Relaxed crystal structures

TmAsS (Pnma), relaxed in r2SCAN+rVV10:
{"group": "Pnma", "cell": {"a": 16.645, "b": 3.753, "c": 3.774}, "sites": [["Tm", "4c", 0.1456, 0.25, 0.237], ["As", "4c", 0.0008, 0.25, 0.7246], ["S", "4c", 0.3127, 0.25, 0.2391]]}

Tm5S7 (C2/m), relaxed in r2SCAN+rVV10:
{"group": "C2/m", "cell": {"a": 12.541, "b": 3.722, "c": 11.384, "beta": 104.59}, "sites": [["Tm", "2a", 0, 0, 0], ["Tm", "4i", 0.1121, 0, 0.4216], ["Tm", "4i", 0.3001, 0, 0.1878], ["S", "4i", 0.341, 0, 0.9485], ["S", "4i", 0.2589, 0, 0.6472], ["S", "4i", 0.9594, 0, 0.2151], ["S", "2d", 0, 0.5, 0.5]]}

TmS (Fm-3m), relaxed in r2SCAN+rVV10:
{"group": "Fm-3m", "cell": {"a": 5.385}, "sites": [["Tm", "4a", 0, 0, 0], ["S", "4b", 0.5, 0.5, 0.5]]}

TmS2 (P4/nmm), relaxed in r2SCAN+rVV10:
{"group": "P4/nmm", "origin": 2, "cell": {"a": 3.792, "c": 7.79}, "sites": [["Tm", "2c", 0.25, 0.25, 0.2732], ["S", "2c", 0.25, 0.25, 0.6314], ["S", "2a", 0.75, 0.25, 0]]}

Tm3S4 (Cmmm), relaxed in r2SCAN+rVV10:
{"group": "Cmmm", "cell": {"a": 10.655, "b": 7.639, "c": 3.834}, "sites": [["Tm", "2b", 0.5, 0, 0], ["Tm", "4f", 0.25, 0.25, 0.5], ["S", "4g", 0.2467, 0, 0], ["S", "4j", 0, 0.2557, 0.5]]}

Tm3S4 (C2/m), relaxed in r2SCAN+rVV10:
{"group": "C2/m", "cell": {"a": 12.631, "b": 3.829, "c": 6.674, "beta": 101.4}, "sites": [["Tm", "2d", 0, 0.5, 0.5], ["Tm", "4i", 0.2567, 0, 0.7585], ["S", "4i", 0.1245, 0, 0.3796], ["S", "4i", 0.3699, 0, 0.1355]]}

Tm5S7 (C2/m), relaxed in r2SCAN+rVV10:
{"group": "C2/m", "cell": {"a": 12.725, "b": 3.834, "c": 11.464, "beta": 93.81}, "sites": [["Tm", "2d", 0, 0.5, 0.5], ["Tm", "4i", 0.6365, 0, 0.07], ["Tm", "4i", 0.2211, 0, 0.3508], ["S", "2a", 0, 0, 0], ["S", "4i", 0.5816, 0, 0.2928], ["S", "4i", 0.276, 0, 0.1354], ["S", "4i", 0.8586, 0, 0.4316]]}

Tm3S4 (I4/mmm), relaxed in r2SCAN+rVV10:
{"group": "I4/mmm", "cell": {"a": 5.375, "c": 10.684}, "sites": [["Tm", "2b", 0, 0, 0.5], ["Tm", "4d", 0, 0.5, 0.25], ["S", "4c", 0, 0.5, 0], ["S", "4e", 0, 0, 0.2491]]}

Tm5As2S4 (P2/m), relaxed in r2SCAN:
{"group": "P2/m", "cell": {"a": 9.517, "b": 3.93, "c": 6.798, "beta": 89.12}, "sites": [["Tm", "1f", 0, 0.5, 0.5], ["Tm", "2m", 0.329, 0, 0.3331], ["Tm", "2n", 0.3221, 0.5, 0.8413], ["As", "1h", 0.5, 0.5, 0.5], ["As", "1d", 0.5, 0, 0], ["S", "2n", 0.1695, 0.5, 0.182], ["S", "2m", 0.1607, 0, 0.6642]]}

Tm3S4 (Pmmm), relaxed in r2SCAN+rVV10:
{"group": "Pmmm", "cell": {"a": 7.709, "b": 3.818, "c": 5.343}, "sites": [["Tm", "1b", 0.5, 0, 0], ["Tm", "2l", 0.2347, 0.5, 0.5], ["S", "1c", 0, 0, 0.5], ["S", "1d", 0.5, 0, 0.5], ["S", "2k", 0.2591, 0.5, 0]]}

Tm3As2S3 (I4/mmm), relaxed in r2SCAN:
{"group": "I4/mmm", "cell": {"a": 3.8, "c": 23.091}, "sites": [["Tm", "2a", 0, 0, 0], ["Tm", "4e", 0, 0, 0.3461], ["As", "4d", 0, 0.5, 0.25], ["S", "2b", 0, 0, 0.5], ["S", "4e", 0, 0, 0.1157]]}

Tm3As2S3 (I4/mmm), relaxed in r2SCAN+rVV10:
{"group": "I4/mmm", "cell": {"a": 3.785, "c": 22.937}, "sites": [["Tm", "2a", 0, 0, 0], ["Tm", "4e", 0, 0, 0.3469], ["As", "4d", 0, 0.5, 0.25], ["S", "2b", 0, 0, 0.5], ["S", "4e", 0, 0, 0.1159]]}

Tm4As3S3 (P4mm), relaxed in r2SCAN:
{"group": "P4mm", "cell": {"a": 3.864, "c": 14.252}, "sites": [["Tm", "1a", 0, 0, 0.163], ["Tm", "1b", 0.5, 0.5, 0.3995], ["Tm", "1a", 0, 0, 0.6017], ["Tm", "1b", 0.5, 0.5, 0.85], ["As", "2c", 0.5, 0, 0.0043], ["As", "1a", 0, 0, 0.4038], ["S", "1b", 0.5, 0.5, 0.2153], ["S", "1b", 0.5, 0.5, 0.6032], ["S", "1a", 0, 0, 0.7878]]}

Tm3S4 (C2/m), relaxed in r2SCAN:
{"group": "I2/m", "cell": {"a": 6.736, "b": 3.86, "c": 12.585, "beta": 92.05}, "sites": [["Tm", "2a", 0, 0, 0], ["Tm", "4i", 0.992, 0, 0.2712], ["S", "4i", 0.3609, 0, 0.3629], ["S", "4i", 0.316, 0, 0.8761]]}

Tm3As2S3 (Amm2), relaxed in r2SCAN+rVV10:
{"group": "Amm2", "cell": {"a": 3.687, "b": 3.836, "c": 22.613}, "sites": [["Tm", "2a", 0, 0, 0.1042], ["Tm", "2b", 0.5, 0, 0.7557], ["Tm", "2b", 0.5, 0, 0.4057], ["As", "2b", 0.5, 0, 0.0013], ["As", "2a", 0, 0, 0.5021], ["S", "2b", 0.5, 0, 0.6365], ["S", "2a", 0, 0, 0.2321], ["S", "2a", 0, 0, 0.8566]]}
